Relaxed crystal structures

ScTiAl3C4 (P63mc), relaxed in r2SCAN:
{"group": "P6_3mc", "cell": {"a": 3.286, "c": 21.716}, "sites": [["C", "2a", 0, 0, 0], ["Ti", "2b", "1/3", "2/3", 0.0507], ["C", "2b", "2/3", "1/3", 0.1158], ["Al", "2a", 0, 0, 0.1491], ["C", "2a", 0, 0, 0.2417], ["Al", "2b", "2/3", "1/3", 0.2443], ["Al", "2a", 0, 0, 0.3357], ["C", "2b", "2/3", "1/3", 0.3671], ["Sc", "2b", "1/3", "2/3", 0.4358]]}

TiAl4C4 (R-3m), relaxed in r2SCAN:
{"group": "R-3m", "cell": {"a": 3.211, "c": 31.489}, "sites": [["Ti", "3a", 0, 0, 0], ["Al", "6c", 0, 0, 0.4042], ["Al", "6c", 0, 0, 0.196], ["C", "6c", 0, 0, 0.2933], ["C", "6c", 0, 0, 0.1229]]}

Ti3Al2C4 (R-3m), relaxed in r2SCAN:
{"group": "R-3m", "cell": {"a": 3.238, "c": 31.5}, "sites": [["Ti", "3a", 0, 0, 0], ["Ti", "6c", 0, 0, 0.4052], ["Al", "6c", 0, 0, 0.1951], ["C", "6c", 0, 0, 0.2936], ["C", "6c", 0, 0, 0.124]]}

TiAl4C4 (I4/m), relaxed in r2SCAN:
{"group": "I4/m", "cell": {"a": 7.967, "c": 3.444}, "sites": [["Ti", "2a", 0, 0, 0], ["Al", "8h", 0.1486, 0.3258, 0], ["C", "8h", 0.255, 0.0878, 0]]}

Al4SiC4 (I4/m), relaxed in r2SCAN:
{"group": "I4/m", "cell": {"a": 7.712, "c": 3.502}, "sites": [["Si", "2a", 0, 0, 0], ["Al", "8h", 0.1579, 0.3341, 0], ["C", "8h", 0.2454, 0.0806, 0]]}

TaBeAl3C4 (P-3m1), relaxed in r2SCAN:
{"group": "P-3m1", "cell": {"a": 3.258, "c": 21.049}, "sites": [["Ta", "2d", "1/3", "2/3", 0.0613], ["Be", "2c", 0, 0, 0.1575], ["Al", "2c", 0, 0, 0.3393], ["Al", "2d", "1/3", "2/3", 0.5476], ["Al", "2d", "1/3", "2/3", 0.7519], ["C", "1a", 0, 0, 0], ["C", "1b", 0, 0, 0.5], ["C", "2c", 0, 0, 0.2396], ["C", "2d", "1/3", "2/3", 0.639], ["C", "2d", "1/3", "2/3", 0.8814]]}

ScHfAl3C4 (P63mc), relaxed in r2SCAN:
{"group": "P6_3mc", "cell": {"a": 3.333, "c": 22.113}, "sites": [["C", "2a", 0, 0, 0], ["Hf", "2b", "1/3", "2/3", 0.0554], ["C", "2b", "2/3", "1/3", 0.123], ["Al", "2a", 0, 0, 0.158], ["C", "2a", 0, 0, 0.2481], ["Al", "2b", "2/3", "1/3", 0.2539], ["Al", "2a", 0, 0, 0.3403], ["C", "2b", "2/3", "1/3", 0.3689], ["Sc", "2b", "1/3", "2/3", 0.438]]}

Sc2Al3C3N (P63/mmc), relaxed in r2SCAN:
{"group": "P6_3/mmc", "cell": {"a": 3.309, "c": 21.911}, "sites": [["N", "2a", 0, 0, 0], ["Sc", "4f", "1/3", "2/3", 0.0581], ["C", "4f", "1/3", "2/3", 0.6248], ["Al", "4e", 0, 0, 0.1577], ["C", "2b", 0, 0, 0.25], ["Al", "2d", "1/3", "2/3", 0.75]]}
